Relaxed crystal structures

BiTiO3 (P4mm), relaxed in r2SCAN+U+rVV10:
{"group": "P4mm", "cell": {"a": 3.805, "c": 4.675}, "sites": [["Bi", "1a", 0, 0, 0], ["Ti", "1b", 0.5, 0.5, 0.4324], ["O", "1b", 0.5, 0.5, 0.8177], ["O", "2c", 0.5, 0, 0.2757]]}

BiTiO3 (Pnma), relaxed in r2SCAN+U+rVV10:
{"group": "Pnma", "cell": {"a": 5.682, "b": 7.991, "c": 5.45}, "sites": [["Bi", "4c", 0.0452, 0.25, 0.9936], ["Ti", "4b", 0, 0, 0.5], ["O", "4c", 0.4656, 0.25, 0.1093], ["O", "8d", 0.301, 0.0435, 0.6772]]}

BiTiO3 (Fd-3m), relaxed in r2SCAN+U+rVV10:
{"group": "Fd-3m", "origin": 2, "cell": {"a": 10.168}, "sites": [["Bi", "16d", 0.5, 0.5, 0.5], ["Ti", "16c", 0, 0, 0], ["O", "48f", 0.3244, 0.125, 0.125]]}

BiTiO3 (Cc), relaxed in r2SCAN+U+rVV10:
{"group": "Cc", "cell": {"a": 10.257, "b": 10.263, "c": 7.25, "beta": 134.87}, "sites": [["Bi", "4a", 0, 0.0156, 0], ["Bi", "4a", 0.2331, 0.2302, 0.5368], ["Ti", "4a", 0.2233, 0.2557, 0.9996], ["Ti", "4a", 0.4832, 0.0022, 0.5116], ["O", "4a", 0.1583, 0.3671, 0.7319], ["O", "4a", 0.1684, 0.3811, 0.1313], ["O", "4a", 0.2694, 0.1202, 0.2358], ["O", "4a", 0.2743, 0.1275, 0.8498], ["O", "4a", 0.4573, 0.071, 0.7304], ["O", "4a", 0.4717, 0.3203, 0.2607]]}

BiTiO3 (P-1), relaxed in r2SCAN+U+rVV10:
{"group": "P-1", "cell": {"a": 7.625, "b": 3.799, "c": 31.301, "alpha": 89.71, "beta": 95.46, "gamma": 75.9}, "sites": [["Bi", "2i", 0.16, 0.8507, 0.0864], ["Bi", "2i", 0.8841, 0.488, 0.1513], ["Bi", "2i", 0.2263, 0.4877, 0.3292], ["Bi", "2i", 0.8773, 0.0785, 0.373], ["Bi", "2i", 0.6327, 0.1835, 0.4785], ["Bi", "2i", 0.1158, 0.4407, 0.4639], ["Ti", "2i", 0.6165, 0.1873, 0.0667], ["Ti", "2i", 0.7963, 0.6084, 0.0081], ["Ti", "2i", 0.4282, 0.2796, 0.1721], ["Ti", "2i", 0.2474, 0.8754, 0.2309], ["Ti", "2i", 0.6576, 0.666, 0.305], ["Ti", "2i", 0.8471, 0.0613, 0.2456], ["O", "2i", 0.8891, 0.0427, 0.1063], ["O", "2i", 0.7798, 0.1127, 0.0165], ["O", "2i", 0.6714, 0.6623, 0.0619], ["O", "2i", 0.0468, 0.4928, 0.0399], ["O", "2i", 0.6008, 0.7024, 0.9649], ["O", "2i", 0.5228, 0.2536, 0.1192], ["O", "2i", 0.1551, 0.4113, 0.1321], ["O", "2i", 0.2682, 0.3602, 0.2223], ["O", "2i", 0.3738, 0.8083, 0.1771], ["O", "2i", 0.9988, 0.0112, 0.1982], ["O", "2i", 0.4338, 0.7738, 0.2768], ["O", "2i", 0.9453, 0.538, 0.3405], ["O", "2i", 0.8183, 0.58, 0.2532], ["O", "2i", 0.7277, 0.1297, 0.3027], ["O", "2i", 0.0908, 0.9167, 0.2777], ["O", "2i", 0.6451, 0.1701, 0.2033], ["O", "2i", 0.6199, 0.6577, 0.3599], ["O", "2i", 0.1775, 0.929, 0.371]]}

BiTiO3 (P1), relaxed in r2SCAN+U+rVV10:
{"group": "P1", "cell": {"a": 7.537, "b": 3.81, "c": 40.474, "alpha": 91.02, "beta": 93.68, "gamma": 75.23}, "sites": [["Bi", "1a", 0.8507, 0.1259, 0.9336], ["Bi", "1a", 0.1363, 0.4731, 0.8815], ["Bi", "1a", 0.8223, 0.4473, 0.751], ["Bi", "1a", 0.1362, 0.8278, 0.7047], ["Bi", "1a", 0.592, -0.0887, 0.6727], ["Bi", "1a", 0.9836, 0.4501, 0.6411], ["Bi", "1a", 0.1428, 0.8535, 0.0666], ["Bi", "1a", 0.8575, 0.5084, 0.1187], ["Bi", "1a", 0.1481, 0.383, 0.2516], ["Bi", "1a", 0.864, 0.0357, 0.3041], ["Bi", "1a", 0.1604, 0.058, 0.4344], ["Bi", "1a", 0.8524, 0.7022, 0.4863], ["Bi", "1a", 0.4069, 0.3826, 0.5109], ["Bi", "1a", 0.0215, 0.0613, 0.5479], ["Bi", "1a", 0.7382, 0.6988, 0.5777], ["Bi", "1a", 0.3892, 0.4648, 0.6201], ["Ti", "1a", 0.3854, 0.7823, 0.9484], ["Ti", "1a", 0.2036, 0.3739, 0.9944], ["Ti", "1a", 0.597, 0.6635, 0.8678], ["Ti", "1a", 0.7793, 0.0518, 0.8215], ["Ti", "1a", 0.3787, 0.253, 0.7616], ["Ti", "1a", 0.1965, 0.8662, 0.8092], ["Ti", "1a", 0.6068, 0.1922, 0.0526], ["Ti", "1a", 0.7881, 0.6004, 0.0066], ["Ti", "1a", 0.3923, 0.3143, 0.1331], ["Ti", "1a", 0.2103, 0.9106, 0.1791], ["Ti", "1a", 0.6133, 0.7251, 0.2373], ["Ti", "1a", 0.7951, 0.122, 0.1914], ["Ti", "1a", 0.4002, 0.8477, 0.3178], ["Ti", "1a", 0.2208, 0.4568, 0.3646], ["Ti", "1a", 0.6231, 0.2563, 0.4236], ["Ti", "1a", 0.8001, 0.6488, 0.3763], ["O", "1a", 0.1266, 0.914, 0.9179], ["O", "1a", 0.2174, 0.8706, 0.9878], ["O", "1a", 0.3359, 0.3055, 0.9529], ["O", "1a", 0.9554, 0.4877, 0.9695], ["O", "1a", 0.3906, 0.2966, 0.0281], ["O", "1a", 0.4964, 0.693, 0.9086], ["O", "1a", 0.8606, 0.5443, 0.8975], ["O", "1a", 0.759, 0.571, 0.8275], ["O", "1a", 0.6468, 0.1352, 0.8629], ["O", "1a", 0.0249, 0.9289, 0.8464], ["O", "1a", 0.6026, 0.1481, 0.7849], ["O", "1a", 0.1015, 0.3783, 0.7357], ["O", "1a", 0.2171, 0.3469, 0.8035], ["O", "1a", 0.326, 0.7827, 0.7672], ["O", "1a", 0.9504, 0.9942, 0.7855], ["O", "1a", 0.3785, 0.7693, 0.8444], ["O", "1a", 0.4425, 0.2358, 0.7192], ["O", "1a", 0.8473, 1.0115, 0.7154], ["O", "1a", 0.868, 0.0606, 0.083], ["O", "1a", 0.7745, 0.1042, 0.0135], ["O", "1a", 0.6567, 0.6689, 0.0484], ["O", "1a", 0.0366, 0.4866, 0.0315], ["O", "1a", 0.6002, 0.6791, 0.9735], ["O", "1a", 0.5009, 0.2767, 0.0931], ["O", "1a", 0.1329, 0.4327, 0.1029], ["O", "1a", 0.2232, 0.4117, 0.1725], ["O", "1a", 0.3426, 0.8438, 0.1376], ["O", "1a", 0.962, 0.0463, 0.1544], ["O", "1a", 0.3985, 0.837, 0.2124], ["O", "1a", 0.8733, 0.5939, 0.268], ["O", "1a", 0.7825, 0.6371, 0.1983], ["O", "1a", 0.663, 0.2031, 0.2331], ["O", "1a", 0.0439, 0.0148, 0.2166], ["O", "1a", 0.607, 0.2209, 0.1583], ["O", "1a", 0.5031, 0.8148, 0.2774], ["O", "1a", 0.1397, -0.0343, 0.2883], ["O", "1a", 0.2388, 0.9402, 0.3585], ["O", "1a", 0.3524, 0.3752, 0.3233], ["O", "1a", -0.0259, 0.5828, 0.3397], ["O", "1a", 0.3983, 0.3628, 0.4009], ["O", "1a", 0.8903, 0.1263, 0.4499], ["O", "1a", 0.7821, 0.1646, 0.3827], ["O", "1a", 0.6664, 0.7306, 0.4174], ["O", "1a", 0.0477, 0.5211, 0.4008], ["O", "1a", 0.6197, 0.7421, 0.3415], ["O", "1a", 0.5515, 0.2819, 0.4669], ["O", "1a", 0.162, 0.4798, 0.4727], ["O", "1a", 0.5597, 0.8135, 0.5206]]}

BiTiO3 (P-1), relaxed in r2SCAN+U+rVV10:
{"group": "P-1", "cell": {"a": 3.824, "b": 3.83, "c": 75.142, "alpha": 92.76, "beta": 92.18, "gamma": 89.71}, "sites": [["Ti", "2i", 0.2617, 0.0146, 0.0157], ["O", "2i", 0.7579, 0.0101, 0.0106], ["O", "2i", 0.2653, 0.5196, 0.0207], ["Ti", "2i", 0.2841, 0.5442, 0.047], ["O", "2i", 0.2807, 0.0395, 0.042], ["O", "2i", 0.7882, 0.5491, 0.0521], ["Ti", "2i", 0.8053, 0.5759, 0.0783], ["O", "2i", 0.3042, 0.5697, 0.0733], ["O", "2i", 0.813, 0.079, 0.0831], ["Ti", "2i", 0.8442, 0.1171, 0.1095], ["O", "2i", 0.8306, 0.5973, 0.1049], ["O", "2i", 0.3381, 0.0913, 0.1137], ["O", "2i", 0.8544, 0.088, 0.1359], ["Bi", "2i", 0.364, 0.7706, 0.1399], ["Ti", "2i", 0.8805, 0.2112, 0.1679], ["O", "2i", 0.3739, 0.1684, 0.1618], ["O", "2i", 0.8714, 0.6837, 0.1629], ["O", "2i", 0.8849, 0.2188, 0.1914], ["Bi", "2i", 0.4828, 0.7944, 0.204], ["O", "2i", 0.4628, 0.2849, 0.2209], ["O", "2i", 0.9629, 0.7849, 0.2209], ["Bi", "2i", 1.0082, 0.3269, 0.2378], ["O", "2i", 0.4281, 0.7727, 0.2504], ["Ti", "2i", 0.4573, 0.8103, 0.274], ["O", "2i", 0.956, 0.7789, 0.2798], ["O", "2i", 0.4442, 0.2929, 0.279], ["Bi", "2i", 0.9975, 0.417, 0.3017], ["O", "2i", 0.4723, 0.7584, 0.3052], ["Ti", "2i", 0.5162, 0.8376, 0.3315], ["O", "2i", 0.9914, 0.7905, 0.3291], ["O", "2i", 0.4747, 0.3157, 0.3339], ["O", "2i", 0.4819, 0.8371, 0.3578], ["Bi", "2i", 1.1436, 0.3673, 0.3612], ["O", "2i", 1.0587, 0.8554, 0.3838], ["O", "2i", 0.5462, 0.3635, 0.3827], ["Ti", "2i", 0.5866, 0.8746, 0.3887], ["O", "2i", 0.5938, 0.8882, 0.4126], ["Bi", "2i", 1.2258, 0.7069, 0.4315], ["Bi", "2i", 0.6632, 0.1939, 0.4581], ["Bi", "2i", 0.2379, 0.7277, 0.4868]]}

BiTiO3 (P41212), relaxed in r2SCAN+U+rVV10:
{"group": "P4_12_12", "cell": {"a": 7.262, "c": 10.233}, "sites": [["Bi", "8b", 0.9847, 0.2823, 0.8926], ["Ti", "8b", -0.0041, 0.2355, 0.3743], ["O", "8b", 0.7394, 0.7524, 0.197], ["O", "4a", 0.9454, 0.9454, 0], ["O", "4a", 0.5545, 0.5545, 0], ["O", "8b", 0.948, 0.5548, 0.0021]]}

Bi2Ti4O11 (C2/c), relaxed in r2SCAN+U+rVV10:
{"group": "C2/c", "cell": {"a": 14.614, "b": 3.802, "c": 14.954, "beta": 93.15}, "sites": [["Bi", "8f", 0.3218, 0.1781, 0.1799], ["Ti", "8f", 0.0539, 0.25, 0.1409], ["Ti", "8f", 0.1463, 0.7579, 0.0164], ["O", "4e", 0, 0.2742, 0.25], ["O", "8f", 0.184, 0.243, 0.223], ["O", "8f", 0.1388, 0.2536, 0.0347], ["O", "8f", 0.0794, 0.7523, 0.1291], ["O", "8f", 0.2696, 0.7646, 0.0837], ["O", "8f", 0.0532, 0.7496, 0.9257]]}

BiTiO3 (P-1), relaxed in r2SCAN+U+rVV10:
{"group": "P-1", "cell": {"a": 7.748, "b": 3.79, "c": 39.712, "alpha": 87.59, "beta": 80.93, "gamma": 75.78}, "sites": [["Bi", "2i", 0.3266, 0.7821, 0.0261], ["Bi", "2i", 0.4619, 0.6253, 0.1591], ["Bi", "2i", 0.1248, 0.2644, 0.2126], ["Bi", "2i", 0.2683, 0.1467, 0.3431], ["Bi", "2i", 0.9251, 0.8085, 0.3941], ["Bi", "2i", 0.482, 0.5747, 0.4216], ["Bi", "2i", 0.7182, 0.3841, 0.485], ["Bi", "2i", 0.1654, 0.2056, 0.4586], ["Ti", "2i", 0.6345, 0.1499, 0.0729], ["Ti", "2i", 0.9232, 0.5184, 0.0387], ["Ti", "2i", 0.1559, 0.3673, 0.113], ["Ti", "2i", 0.8683, -0.0054, 0.1472], ["Ti", "2i", 0.4321, 0.6657, 0.2599], ["Ti", "2i", 0.7156, 0.0377, 0.2242], ["Ti", "2i", 0.9506, 0.8931, 0.298], ["Ti", "2i", 0.6669, 0.5147, 0.3354], ["O", "2i", 0.3956, 0.2763, 0.093], ["O", "2i", 0.5244, 0.2359, 0.0246], ["O", "2i", 0.8823, 0.0393, 0.041], ["O", "2i", 0.6706, 0.6392, 0.0633], ["O", "2i", 0.159, 0.4314, 0.0076], ["O", "2i", 0.065, 0.4333, 0.0733], ["O", "2i", 0.2662, 0.2831, 0.1613], ["O", "2i", 0.9088, 0.4823, 0.1446], ["O", "2i", 0.121, 0.8831, 0.1226], ["O", "2i", 0.633, 0.111, 0.1784], ["O", "2i", 0.7262, 0.0946, 0.1125], ["O", "2i", 0.188, 0.8066, 0.2771], ["O", "2i", 0.3215, 0.7342, 0.2102], ["O", "2i", 0.6739, 0.5633, 0.2277], ["O", "2i", 0.4653, 0.1566, 0.2503], ["O", "2i", 0.9509, 0.9475, 0.1933], ["O", "2i", 0.8566, -0.036, 0.2589], ["O", "2i", 0.0713, 0.8081, 0.3439], ["O", "2i", 0.7048, 0.0031, 0.3319], ["O", "2i", 0.9109, 0.4114, 0.3076], ["O", "2i", 0.4288, 0.6491, 0.367], ["O", "2i", 0.5114, 0.6143, 0.301], ["O", "2i", 0.1223, 0.262, 0.3933], ["O", "2i", 0.7646, 0.4476, 0.3788]]}

BiTiO3 (Ima2), relaxed in r2SCAN+U+rVV10:
{"group": "Ima2", "cell": {"a": 7.24, "b": 10.197, "c": 7.302}, "sites": [["Bi", "4a", 0, 0, 0], ["Bi", "4b", 0.25, 0.2319, 0.3182], ["Ti", "4a", 0, 0, 0.5397], ["Ti", "4b", 0.25, 0.7442, 0.7849], ["O", "4b", 0.25, 0.07, 0.5283], ["O", "4b", 0.25, 0.6742, 0.5474], ["O", "8c", 0.0475, 0.6339, 0.8583], ["O", "8c", 0.0598, 0.6185, 0.2437]]}
